Relaxed structures from a DFT study of CH3CH2CH2C adsorbed on Ni(111)

They can include metastable forms and reference structures, such as a clean host or a free molecule. Learned potentials proposed many of the starting structures, and made any amorphous part.

A slab (C4H7Ni64, net moment 37.8 μB), relaxed in rev-vdW-DF2 with the first 32 atoms held:
75
Lattice="9.8909 0 0 -4.9455 8.5658 0 0 0 25" pbc="T T F"
Ni 0 0 6
Ni 2.473 0 6
Ni 4.946 0 6
Ni 7.418 0 6
Ni -1.236 2.141 6
Ni 1.236 2.141 6
Ni 3.709 2.141 6
Ni 6.182 2.141 6
Ni -2.473 4.283 6
Ni 0 4.283 6
Ni 2.473 4.283 6
Ni 4.946 4.283 6
Ni -3.709 6.424 6
Ni -1.236 6.424 6
Ni 1.236 6.424 6
Ni 3.709 6.424 6
Ni 0 1.428 8.019
Ni 2.473 1.428 8.019
Ni 4.946 1.428 8.019
Ni 7.418 1.428 8.019
Ni -1.236 3.569 8.019
Ni 1.236 3.569 8.019
Ni 3.709 3.569 8.019
Ni 6.182 3.569 8.019
Ni -2.473 5.71 8.019
Ni 0 5.71 8.019
Ni 2.473 5.71 8.019
Ni 4.946 5.71 8.019
Ni -3.709 7.852 8.019
Ni -1.236 7.852 8.019
Ni 1.236 7.852 8.019
Ni 3.709 7.852 8.019
Ni 1.244 0.713 10.032
Ni 3.717 0.716 10.038
Ni 6.184 0.715 10.037
Ni 8.658 0.712 10.031
Ni 0.005 2.852 10.033
Ni 2.482 2.853 10.038
Ni 4.95 2.853 10.012
Ni 7.419 2.851 10.036
Ni -1.233 4.992 10.028
Ni 1.242 4.993 10.028
Ni 3.715 4.99 10.037
Ni 6.184 4.988 10.038
Ni -2.468 7.135 10.032
Ni 0.005 7.138 10.03
Ni 2.478 7.135 10.033
Ni 4.95 7.132 10.033
Ni -1.228 2.134 12.032
Ni 1.241 2.136 12.033
Ni -2.442 4.291 12.024
Ni 0.006 4.278 12.03
Ni 2.454 4.293 12.025
Ni -3.704 6.422 12.032
Ni -1.233 6.419 12.027
Ni 1.244 6.419 12.028
Ni 3.716 6.422 12.034
Ni 0.006 8.534 12.03
Ni -4.94 8.562 12.032
Ni -2.473 8.559 12.029
Ni 2.485 8.561 12.029
Ni 3.706 2.13 12.107
Ni 6.2 2.135 12.097
Ni 4.951 4.29 12.104
C 4.956 2.846 13.265
H 4.718 0.081 14.336
C 4.971 2.895 14.755
H 6.672 1.572 14.968
H 5.471 3.837 15.05
H 3.929 2.968 15.12
C 4.89 0.406 15.381
C 5.681 1.706 15.436
H 3.899 0.516 15.85
H 0.48 8.154 15.885
H 5.861 1.985 16.487

A slab (C4H7Ni64, net moment 38 μB), relaxed in rev-vdW-DF2 with the first 32 atoms held:
75
Lattice="9.8909 0 0 -4.9455 8.5658 0 0 0 25" pbc="T T F"
Ni 0 0 6
Ni 2.473 0 6
Ni 4.946 0 6
Ni 7.418 0 6
Ni -1.236 2.141 6
Ni 1.236 2.141 6
Ni 3.709 2.141 6
Ni 6.182 2.141 6
Ni -2.473 4.283 6
Ni 0 4.283 6
Ni 2.473 4.283 6
Ni 4.946 4.283 6
Ni -3.709 6.424 6
Ni -1.236 6.424 6
Ni 1.236 6.424 6
Ni 3.709 6.424 6
Ni 0 1.428 8.019
Ni 2.473 1.428 8.019
Ni 4.946 1.428 8.019
Ni 7.418 1.428 8.019
Ni -1.236 3.569 8.019
Ni 1.236 3.569 8.019
Ni 3.709 3.569 8.019
Ni 6.182 3.569 8.019
Ni -2.473 5.71 8.019
Ni 0 5.71 8.019
Ni 2.473 5.71 8.019
Ni 4.946 5.71 8.019
Ni -3.709 7.852 8.019
Ni -1.236 7.852 8.019
Ni 1.236 7.852 8.019
Ni 3.709 7.852 8.019
Ni 1.241 0.711 10.033
Ni 3.714 0.711 10.031
Ni 6.186 0.708 10.031
Ni 8.661 0.707 10.031
Ni 0.009 2.853 10.031
Ni 2.479 2.857 10.036
Ni 4.948 2.852 10.031
Ni 7.424 2.852 10.033
Ni -1.229 4.997 10.031
Ni 1.243 4.994 10.033
Ni 3.714 4.993 10.033
Ni 6.186 4.996 10.031
Ni -2.467 7.136 10.031
Ni 0.008 7.133 10.035
Ni 2.478 7.134 10.03
Ni 4.948 7.133 10.033
Ni 7.424 0.026 12.028
Ni -1.228 2.136 12.031
Ni 1.246 2.14 12.029
Ni 3.714 2.14 12.028
Ni 6.188 2.136 12.03
Ni -2.465 4.28 12.031
Ni -0.02 4.264 12.028
Ni 4.98 4.263 12.029
Ni -3.706 6.42 12.027
Ni -1.227 6.423 12.028
Ni -4.939 8.557 12.027
Ni -2.467 8.562 12.032
Ni 0.005 8.558 12.028
Ni 2.479 4.274 12.12
Ni 1.242 6.421 12.107
Ni 3.722 6.423 12.106
C 2.486 5.711 13.282
C 2.492 5.743 14.77
H 3.511 7.638 14.973
H 1.749 7.763 14.97
H 3.339 5.131 15.134
H 1.569 5.253 15.137
C 2.591 7.163 15.356
C 2.588 7.155 16.881
H 3.438 6.579 17.278
H 1.664 6.705 17.275
H 2.661 8.177 17.279

A slab (C4H7Ni64, net moment 37.8 μB), relaxed in rev-vdW-DF2 with the first 32 atoms held:
75
Lattice="9.8909 0 0 -4.9455 8.5658 0 0 0 25" pbc="T T F"
Ni 0 0 6
Ni 2.473 0 6
Ni 4.946 0 6
Ni 7.418 0 6
Ni -1.236 2.141 6
Ni 1.236 2.141 6
Ni 3.709 2.141 6
Ni 6.182 2.141 6
Ni -2.473 4.283 6
Ni 0 4.283 6
Ni 2.473 4.283 6
Ni 4.946 4.283 6
Ni -3.709 6.424 6
Ni -1.236 6.424 6
Ni 1.236 6.424 6
Ni 3.709 6.424 6
Ni 0 1.428 8.019
Ni 2.473 1.428 8.019
Ni 4.946 1.428 8.019
Ni 7.418 1.428 8.019
Ni -1.236 3.569 8.019
Ni 1.236 3.569 8.019
Ni 3.709 3.569 8.019
Ni 6.182 3.569 8.019
Ni -2.473 5.71 8.019
Ni 0 5.71 8.019
Ni 2.473 5.71 8.019
Ni 4.946 5.71 8.019
Ni -3.709 7.852 8.019
Ni -1.236 7.852 8.019
Ni 1.236 7.852 8.019
Ni 3.709 7.852 8.019
Ni 1.242 0.71 10.027
Ni 3.715 0.707 10.037
Ni 6.184 0.706 10.038
Ni 8.657 0.71 10.029
Ni 4.95 2.849 10.033
Ni 0.005 2.854 10.029
Ni 2.478 2.852 10.033
Ni 7.423 2.852 10.034
Ni -1.229 4.998 10.034
Ni 1.239 5 10.037
Ni 3.712 4.995 10.031
Ni 6.19 4.996 10.033
Ni -2.463 7.136 10.037
Ni 0.005 7.136 10.013
Ni 2.472 7.134 10.039
Ni 4.951 7.135 10.032
Ni 2.454 0.01 12.023
Ni 7.448 0.01 12.026
Ni -1.231 2.137 12.031
Ni 1.242 2.137 12.029
Ni 3.716 2.14 12.033
Ni 6.188 2.141 12.033
Ni 0.003 4.25 12.021
Ni -2.469 4.279 12.033
Ni 2.482 4.28 12.03
Ni 4.952 4.279 12.032
Ni -3.705 6.419 12.033
Ni 3.718 6.418 12.03
Ni -4.939 8.561 12.03
Ni 4.953 0.009 12.106
Ni -1.241 6.411 12.099
Ni 1.248 6.419 12.111
C -0.005 7.138 13.27
H 1.866 5.111 14.455
C -0.069 7.163 14.76
H -0.638 5.079 14.915
H -1.026 7.64 15.04
H 0.733 7.825 15.139
C 0.037 5.779 15.438
C 1.456 5.226 15.475
H 1.487 4.236 15.953
H 2.133 5.897 16.026
H -0.349 5.881 16.466

A slab (C4H7Ni64, net moment 38 μB), relaxed in rev-vdW-DF2 with the first 32 atoms held:
75
Lattice="9.8909 0 0 -4.9455 8.5658 0 0 0 25" pbc="T T F"
Ni 0 0 6
Ni 2.473 0 6
Ni 4.946 0 6
Ni 7.418 0 6
Ni -1.236 2.141 6
Ni 1.236 2.141 6
Ni 3.709 2.141 6
Ni 6.182 2.141 6
Ni -2.473 4.283 6
Ni 0 4.283 6
Ni 2.473 4.283 6
Ni 4.946 4.283 6
Ni -3.709 6.424 6
Ni -1.236 6.424 6
Ni 1.236 6.424 6
Ni 3.709 6.424 6
Ni 0 1.428 8.019
Ni 2.473 1.428 8.019
Ni 4.946 1.428 8.019
Ni 7.418 1.428 8.019
Ni -1.236 3.569 8.019
Ni 1.236 3.569 8.019
Ni 3.709 3.569 8.019
Ni 6.182 3.569 8.019
Ni -2.473 5.71 8.019
Ni 0 5.71 8.019
Ni 2.473 5.71 8.019
Ni 4.946 5.71 8.019
Ni -3.709 7.852 8.019
Ni -1.236 7.852 8.019
Ni 1.236 7.852 8.019
Ni 3.709 7.852 8.019
Ni 1.24 0.708 10.031
Ni 3.715 0.707 10.031
Ni 6.186 0.712 10.032
Ni 8.659 0.711 10.031
Ni 0.003 2.853 10.031
Ni 2.478 2.852 10.033
Ni 4.954 2.853 10.032
Ni 7.424 2.856 10.034
Ni -1.231 4.994 10.031
Ni 1.24 4.996 10.031
Ni 3.716 4.997 10.031
Ni 6.188 4.995 10.033
Ni -2.469 7.134 10.032
Ni 0.002 7.134 10.032
Ni 2.478 7.136 10.031
Ni 4.954 7.133 10.038
Ni 2.478 0.027 12.028
Ni -1.232 2.141 12.028
Ni 1.242 2.137 12.03
Ni 3.717 2.137 12.031
Ni 6.191 2.141 12.028
Ni 0.033 4.263 12.029
Ni 2.48 4.281 12.03
Ni 4.925 4.265 12.028
Ni 1.239 6.422 12.026
Ni 3.717 6.424 12.029
Ni -4.941 8.56 12.029
Ni 0.006 8.559 12.028
Ni 2.478 8.563 12.032
Ni -2.466 4.274 12.11
Ni -3.704 6.42 12.118
Ni -1.226 6.427 12.105
C -2.454 5.705 13.282
C -2.421 5.692 14.77
H -0.861 4.21 14.961
H -0.278 5.878 14.982
H 6.652 5.042 15.136
H -2.645 6.713 15.136
C -1.079 5.217 15.356
C -1.094 5.204 16.881
H -1.874 4.53 17.267
H -0.128 4.862 17.28
H -1.288 6.209 17.286

A slab (C4H7Ni64, net moment 37.9 μB), relaxed in rev-vdW-DF2 with the first 32 atoms held:
75
Lattice="9.8909 0 0 -4.9455 8.5658 0 0 0 25" pbc="T T F"
Ni 0 0 6
Ni 2.473 0 6
Ni 4.946 0 6
Ni 7.418 0 6
Ni -1.236 2.141 6
Ni 1.236 2.141 6
Ni 3.709 2.141 6
Ni 6.182 2.141 6
Ni -2.473 4.283 6
Ni 0 4.283 6
Ni 2.473 4.283 6
Ni 4.946 4.283 6
Ni -3.709 6.424 6
Ni -1.236 6.424 6
Ni 1.236 6.424 6
Ni 3.709 6.424 6
Ni 0 1.428 8.019
Ni 2.473 1.428 8.019
Ni 4.946 1.428 8.019
Ni 7.418 1.428 8.019
Ni -1.236 3.569 8.019
Ni 1.236 3.569 8.019
Ni 3.709 3.569 8.019
Ni 6.182 3.569 8.019
Ni -2.473 5.71 8.019
Ni 0 5.71 8.019
Ni 2.473 5.71 8.019
Ni 4.946 5.71 8.019
Ni -3.709 7.852 8.019
Ni -1.236 7.852 8.019
Ni 1.236 7.852 8.019
Ni 3.709 7.852 8.019
Ni 1.242 0.707 10.031
Ni 3.714 0.711 10.031
Ni 6.186 0.711 10.03
Ni 8.659 0.707 10.032
Ni 0.005 2.852 10.032
Ni 2.482 2.853 10.03
Ni 4.951 2.857 10.034
Ni 7.42 2.852 10.03
Ni -1.232 4.996 10.031
Ni 1.244 4.997 10.031
Ni 3.716 4.994 10.032
Ni 6.187 4.995 10.034
Ni -2.472 7.132 10.036
Ni 0.005 7.136 10.031
Ni 2.481 7.133 10.035
Ni 4.951 7.134 10.033
Ni 0.007 0.026 12.034
Ni -1.231 2.138 12.029
Ni 1.245 2.139 12.028
Ni 3.719 2.141 12.027
Ni 6.187 2.141 12.028
Ni -2.438 4.263 12.029
Ni 0.007 4.281 12.031
Ni 2.452 4.265 12.028
Ni -1.233 6.42 12.028
Ni 1.244 6.423 12.028
Ni -2.464 8.558 12.025
Ni 0.006 8.563 12.032
Ni 2.475 8.559 12.025
Ni 4.954 4.276 12.114
Ni -3.7 6.423 12.12
Ni 3.71 6.419 12.106
C 4.946 5.71 13.286
H -4.687 8.473 14.364
C 4.927 5.659 14.776
H 3.235 6.995 14.987
H 4.42 4.721 15.068
H 5.968 5.578 15.145
C 5.025 8.147 15.407
C 4.223 6.852 15.457
H 9.439 0.401 15.912
H -3.879 8.028 15.88
H 4.038 6.572 16.508
